Relaxed structures: Fm-3m CaF2(110) on I41/a CaWO4(001)

4 cells of CaF2(110) on 3 of CaWO4(001), with [1-10] along [110]; the film is strained by +2.1% and −3.8% in the plane and +1.4% along its normal. The learned potential PET-MAD placed the film on the substrate, for up to three pairs of terminations. DFT then relaxed up to 6 Å on each side of the interface, with the rest of the substrate held and the rest of the film rigid, and the same atoms of each slab alone.

The interface (61 Ca, 80 F, 84 O and 21 W atoms), relaxed in r2SCAN+rVV10:
246
Lattice="5.2217 5.2217 0 -10.4434 5.2217 0 0 0 51.84" pbc="T T F"
O -0.893 1.166 6.726
O -4.334 4.069 6.725
O 0.888 4.069 6.725
O -6.114 6.388 6.726
O -0.893 6.388 6.726
O -4.334 9.291 6.725
W -0.005 0.004 7.71
Ca -2.615 2.612 7.734
Ca 2.607 2.612 7.734
W -5.226 5.226 7.71
W -0.005 5.226 7.71
Ca -2.615 7.833 7.734
O -6.515 4.314 8.61
O -1.293 4.314 8.61
O 3.929 4.314 8.61
O -9.156 6.133 8.612
O -3.934 6.133 8.612
O 1.287 6.133 8.612
O -1.254 1.751 9.524
O -3.97 3.473 9.526
O 1.252 3.473 9.526
O -6.475 6.973 9.524
O -1.254 6.973 9.524
O -3.97 8.695 9.526
W -5.223 2.611 10.473
W -0.001 2.611 10.473
Ca -7.834 5.222 10.465
Ca -2.612 5.222 10.465
Ca 2.609 5.222 10.465
W -5.223 7.832 10.473
O 0.816 1.363 11.452
O -6.039 3.86 11.452
O -0.817 3.86 11.452
O -4.405 6.584 11.452
O 0.816 6.584 11.452
O -6.039 9.082 11.452
O -1.793 1.351 12.337
O -3.429 3.87 12.337
O 1.793 3.87 12.337
O -7.014 6.573 12.337
O -1.793 6.573 12.337
O -3.429 9.092 12.337
Ca 0 0 13.315
W -2.611 2.611 13.315
W 2.611 2.611 13.315
Ca -5.222 5.222 13.315
Ca 0 5.222 13.315
W -2.611 7.832 13.315
O 1.351 1.793 14.293
O -6.573 3.429 14.293
O -1.351 3.429 14.293
O -3.87 7.014 14.293
O 1.351 7.014 14.293
O -6.573 8.651 14.293
O -1.351 0.818 15.152
O -3.87 4.404 15.152
O 1.351 4.404 15.152
O -6.573 6.04 15.152
O -1.351 6.04 15.152
O -3.87 9.625 15.152
Ca -5.222 2.611 16.13
Ca 0 2.611 16.13
W -7.832 5.222 16.13
W -2.611 5.222 16.13
W 2.611 5.222 16.13
Ca -5.222 7.832 16.13
O -7.014 3.962 17.108
O -1.793 3.962 17.108
O 3.429 3.962 17.108
O -8.651 6.481 17.108
O -3.429 6.481 17.108
O 1.793 6.481 17.108
O -0.818 1.26 17.966
O -4.403 3.962 17.966
O 0.818 3.962 17.966
O -6.04 6.481 17.966
O -0.818 6.481 17.966
O -4.403 9.184 17.966
W 0 0 18.944
Ca -2.611 2.611 18.944
Ca 2.611 2.611 18.944
W -5.222 5.222 18.944
W 0 5.222 18.944
Ca -2.611 7.832 18.944
O -6.481 4.404 19.922
O -1.26 4.404 19.922
O 3.962 4.403 19.922
O -9.184 6.04 19.922
O -3.962 6.04 19.922
O 1.26 6.04 19.922
O -1.227 1.792 20.813
O -3.998 3.433 20.788
O 1.223 3.453 20.766
O -6.463 6.996 20.797
O -1.223 7.006 20.781
O -3.987 8.657 20.803
W 0.009 2.635 21.787
Ca -7.834 5.202 21.76
Ca -2.622 5.208 21.752
Ca 2.614 5.262 21.757
W -5.227 7.824 21.783
W -0.005 7.833 21.793
O 0.899 1.386 22.738
O -6.124 3.854 22.735
O -0.913 3.828 22.757
O -4.362 6.594 22.757
O 0.897 6.611 22.755
O -6.135 9.039 22.752
O 1.633 3.912 23.46
O -1.667 6.538 23.501
O -3.559 3.921 23.562
O -6.949 6.521 23.621
O -3.53 9.085 23.623
O -1.718 1.3 23.692
W 2.538 2.64 24.364
W -2.575 7.78 24.447
W -2.657 2.642 24.484
Ca -5.248 5.22 24.627
Ca -0.027 5.238 24.641
Ca -5.199 10.408 24.57
O 1.34 1.855 25.399
O -6.829 8.797 25.409
O -6.596 3.37 25.452
O -1.586 3.573 25.521
O -3.611 6.804 25.493
O 1.356 7.096 25.52
F -0.68 5.82 26.71
F -4.574 9.857 26.726
F -4.979 4.965 26.921
Ca -5.341 2.707 27.442
F -1.152 1.104 27.535
Ca -2.76 5.381 27.489
F 1.474 3.796 27.598
Ca 1.121 1.5 27.657
Ca 3.763 4.057 27.66
F -7.057 7.015 27.662
F -2.312 7.549 27.844
F -3.226 3.252 27.871
Ca -2.103 2.095 29.376
F -1.618 4.511 29.401
F -8.394 5.547 29.42
Ca -6.03 6.014 29.392
F 0.736 6.834 29.387
F -5.537 8.368 29.413
F -6.17 3.783 29.453
Ca 0.614 4.613 29.546
F -3.792 6.181 29.452
Ca -3.267 8.5 29.539
F 0.204 2.359 29.556
F 2.88 4.998 29.567
F -2.995 2.995 31.338
F -6.924 6.921 31.329
Ca 1.21 1.36 31.435
Ca -5.279 2.691 31.377
F 1.566 3.651 31.443
Ca 3.861 4.009 31.437
Ca -2.688 5.281 31.383
F -2.345 7.568 31.386
F -1.064 1.066 31.452
F -4.989 4.992 31.462
F -0.369 5.599 31.468
F -4.278 9.497 31.461
Ca -2.024 2.024 33.355
F 0.277 2.335 33.353
F -6.25 3.641 33.353
F -1.714 4.325 33.354
Ca 0.587 4.635 33.355
F 2.888 4.946 33.353
F -8.241 5.631 33.354
Ca -5.94 5.94 33.355
F -3.64 6.251 33.353
F 0.897 6.936 33.354
F -5.63 8.242 33.354
Ca -3.329 8.551 33.355
F -1.061 1.062 35.3
Ca 1.24 1.371 35.3
Ca -5.288 2.677 35.3
F -2.987 2.988 35.299
F 1.55 3.673 35.3
Ca 3.85 3.982 35.3
F -4.977 4.978 35.3
Ca -2.677 5.287 35.3
F -0.376 5.599 35.299
F -6.903 6.904 35.299
F -2.366 7.589 35.3
F -4.292 9.515 35.299
Ca -2.024 2.024 37.246
F 0.277 2.335 37.245
F -6.25 3.641 37.245
F -1.714 4.325 37.245
Ca 0.587 4.635 37.246
F 2.888 4.946 37.245
F -8.241 5.631 37.245
Ca -5.94 5.94 37.246
F -3.64 6.251 37.245
F 0.897 6.936 37.245
F -5.63 8.242 37.245
Ca -3.329 8.551 37.246
F -1.061 1.062 39.191
Ca 1.24 1.371 39.191
Ca -5.288 2.677 39.191
F -2.987 2.988 39.19
F 1.55 3.673 39.191
Ca 3.85 3.982 39.191
F -4.977 4.978 39.191
Ca -2.677 5.287 39.191
F -0.376 5.599 39.19
F -6.903 6.904 39.19
F -2.366 7.589 39.191
F -4.292 9.515 39.19
Ca -2.023 2.023 41.113
F 0.28 2.333 41.145
F -6.247 3.638 41.145
F -1.712 4.325 41.145
Ca 0.588 4.633 41.113
F 2.891 4.943 41.145
F -8.239 5.631 41.145
Ca -5.939 5.939 41.113
F -3.636 6.249 41.145
F 0.899 6.936 41.145
F -5.629 8.242 41.145
Ca -3.328 8.55 41.113
F -1.053 1.057 43.056
F -2.99 2.994 43.059
F 1.558 3.668 43.056
F -4.969 4.973 43.056
F -0.38 5.605 43.059
F -6.907 6.91 43.059
F -2.358 7.584 43.056
F -4.296 9.521 43.059
Ca 1.242 1.371 43.171
Ca -5.285 2.676 43.171
Ca 3.853 3.982 43.171
Ca -2.674 5.287 43.171
Ca -2.018 2.023 44.85
Ca 0.593 4.634 44.85
Ca -5.934 5.94 44.85
Ca -3.323 8.551 44.85
F 0.225 2.392 45.051
F -6.302 3.697 45.051
F -1.648 4.266 45.053
F 2.836 5.002 45.051
F -8.175 5.571 45.053
F -3.691 6.308 45.051
F 0.963 6.877 45.053
F -5.564 8.182 45.053

The strained slab of Fm-3m CaF2(110) alone (40 Ca and 80 F atoms), relaxed in r2SCAN+rVV10:
120
Lattice="5.2217 5.2217 0 -10.4434 5.2217 0 0 0 30.72" pbc="T T F"
F -1.007 1.012 6.6
F -3.043 3.048 6.6
F 1.604 3.623 6.6
F -4.923 4.929 6.6
F -0.432 5.659 6.6
F -6.959 6.965 6.6
F -2.313 7.539 6.6
F -4.349 9.575 6.6
Ca 1.238 1.378 6.788
Ca -5.289 2.683 6.788
Ca 3.849 3.989 6.788
Ca -2.678 5.294 6.788
Ca -2.027 2.031 8.473
Ca 0.584 4.642 8.473
Ca -5.943 5.947 8.473
Ca -3.332 8.558 8.473
F 0.267 2.348 8.584
F -6.26 3.654 8.584
F -1.71 4.325 8.585
F 2.878 4.959 8.584
F -8.237 5.631 8.585
F -3.649 6.265 8.584
F 0.901 6.936 8.585
F -5.626 8.242 8.585
F -1.066 1.069 10.492
Ca 1.235 1.378 10.528
Ca -5.292 2.684 10.528
F -2.991 2.994 10.492
F 1.545 3.68 10.492
Ca 3.846 3.989 10.528
F -4.982 4.985 10.492
Ca -2.681 5.294 10.528
F -0.38 5.605 10.492
F -6.907 6.91 10.492
F -2.371 7.596 10.492
F -4.296 9.521 10.492
Ca -2.03 2.031 12.442
F 0.271 2.342 12.441
F -6.256 3.647 12.441
F -1.72 4.332 12.441
Ca 0.581 4.641 12.442
F 2.881 4.953 12.441
F -8.247 5.638 12.441
Ca -5.946 5.947 12.442
F -3.646 6.258 12.441
F 0.891 6.943 12.441
F -5.636 8.248 12.441
Ca -3.336 8.558 12.442
F -1.067 1.069 14.387
Ca 1.233 1.378 14.388
Ca -5.294 2.683 14.388
F -2.993 2.995 14.386
F 1.544 3.679 14.387
Ca 3.844 3.989 14.388
F -4.983 4.985 14.387
Ca -2.683 5.294 14.388
F -0.382 5.605 14.386
F -6.909 6.911 14.386
F -2.372 7.596 14.387
F -4.298 9.522 14.386
Ca -2.03 2.031 16.333
F 0.271 2.342 16.332
F -6.256 3.647 16.332
F -1.72 4.332 16.333
Ca 0.581 4.641 16.333
F 2.881 4.953 16.332
F -8.247 5.638 16.333
Ca -5.946 5.947 16.333
F -3.646 6.258 16.332
F 0.891 6.943 16.333
F -5.636 8.248 16.333
Ca -3.336 8.558 16.333
F -1.067 1.069 18.278
Ca 1.233 1.378 18.279
Ca -5.294 2.683 18.279
F -2.993 2.995 18.278
F 1.544 3.679 18.278
Ca 3.844 3.989 18.279
F -4.983 4.985 18.278
Ca -2.683 5.294 18.279
F -0.382 5.605 18.278
F -6.909 6.911 18.278
F -2.372 7.596 18.278
F -4.298 9.522 18.278
Ca -2.029 2.029 20.2
F 0.274 2.339 20.232
F -6.253 3.645 20.232
F -1.718 4.332 20.232
Ca 0.582 4.64 20.2
F 2.885 4.95 20.232
F -8.245 5.637 20.232
Ca -5.945 5.946 20.2
F -3.643 6.255 20.232
F 0.892 6.943 20.232
F -5.635 8.248 20.232
Ca -3.334 8.556 20.2
F -1.059 1.064 22.144
F -2.997 3.001 22.146
F 1.552 3.674 22.144
F -4.975 4.98 22.144
F -0.386 5.611 22.146
F -6.913 6.917 22.146
F -2.364 7.591 22.144
F -4.302 9.528 22.146
Ca 1.236 1.377 22.259
Ca -5.291 2.683 22.259
Ca 3.847 3.988 22.259
Ca -2.68 5.294 22.259
Ca -2.024 2.03 23.937
Ca 0.587 4.641 23.937
Ca -5.94 5.946 23.937
Ca -3.329 8.557 23.937
F 0.219 2.398 24.139
F -6.308 3.704 24.139
F -1.654 4.272 24.14
F 2.83 5.009 24.139
F -8.181 5.578 24.14
F -3.698 6.315 24.139
F 0.957 6.883 24.14
F -5.57 8.189 24.14
